Relaxed surfaces of Li2Al2TiSi3O12 (P21)

Miller indices refer to the conventional cell with roughly a = 5.2 Å, b = 9.0 Å, c = 9.6 Å, beta = 109.8°. A slab's termination, or an adsorbate's site, needn't be the most stable one. Unless it was free, the lattice is the bulk crystal's, which may come from another functional.

A (001) slab with H2O added as an adsorbate (4 Al, 2 H, 4 Li, 25 O, 6 Si and 2 Ti atoms), relaxed in r2SCAN with the first 23 atoms held:
43
Lattice="5.181 0 0 0 8.9661 0 0 0 22.4808" pbc="T T F"
O 4.659 2.53 6.62
O 2.654 4.6 6.588
O 0.016 8.955 6.743
O 2.032 1.682 6.817
O 4.497 6.487 6.81
O 1.968 7.174 6.766
Li 3.12 0.056 7.018
Si 0.493 1.495 7.248
Al 3.101 3.039 7.15
Si 3.015 5.98 7.261
Si 0.46 7.493 7.311
O 0.377 1.469 8.9
O 3.167 3.16 8.936
O 2.952 5.955 8.904
O 0.552 7.578 8.931
O 3.282 8.863 8.983
O 0.673 4.399 9.093
Li 2.282 1.499 9.918
Ti 4.837 3.214 9.926
Al 4.883 0.03 9.999
Al 2.306 4.513 9.982
Li 4.906 5.982 10.062
Ti 2.351 7.697 10.055
O 1.333 8.875 10.897
O 1.46 3.079 11.044
O 3.911 4.369 10.997
O 4.021 7.639 11.041
O 4.228 1.458 11.078
O 1.649 5.958 11.091
Si 4.17 1.487 12.716
Si 1.544 2.993 12.659
Si 1.536 5.965 12.737
Al 4.103 7.514 12.813
O 2.696 2.006 13.185
O 0.052 2.649 13.223
O 1.946 4.452 13.248
O 0.015 6.205 13.183
Li 4.12 4.516 13.317
O 4.512 0.107 13.404
O 2.583 6.949 13.412
O 3.952 4.691 15.318
H 3.595 5.587 15.355
H 3.252 4.139 15.679

A (001) slab (4 Al, 4 Li, 24 O, 6 Si and 2 Ti atoms), relaxed in r2SCAN with the first 23 atoms held:
40
Lattice="5.181 0 0 0 8.9661 0 0 0 22.4808" pbc="T T F"
O 4.659 2.53 6.62
O 2.654 4.6 6.588
O 0.016 8.955 6.743
O 2.032 1.682 6.817
O 4.497 6.487 6.81
O 1.968 7.174 6.766
Li 3.12 0.056 7.018
Si 0.493 1.495 7.248
Al 3.101 3.039 7.15
Si 3.015 5.98 7.261
Si 0.46 7.493 7.311
O 0.377 1.469 8.9
O 3.167 3.16 8.936
O 2.952 5.955 8.904
O 0.552 7.578 8.931
O 3.282 8.863 8.983
O 0.673 4.399 9.093
Li 2.282 1.499 9.918
Ti 4.837 3.214 9.926
Al 4.883 0.03 9.999
Al 2.306 4.513 9.982
Li 4.906 5.982 10.062
Ti 2.351 7.697 10.055
O 1.334 8.881 10.888
O 3.906 4.381 10.996
O 4.021 7.643 11.046
O 4.237 1.472 11.077
O 1.456 3.094 11.05
O 1.63 5.951 11.082
Si 4.174 1.496 12.72
Si 1.547 3.008 12.67
Si 1.516 5.976 12.734
Al 4.089 7.521 12.832
Li 4.069 4.539 12.966
O 2.691 2.002 13.17
O 0.04 2.689 13.215
O 1.991 4.47 13.239
O 5.157 6.164 13.166
O 4.534 0.115 13.393
O 2.531 7.01 13.362
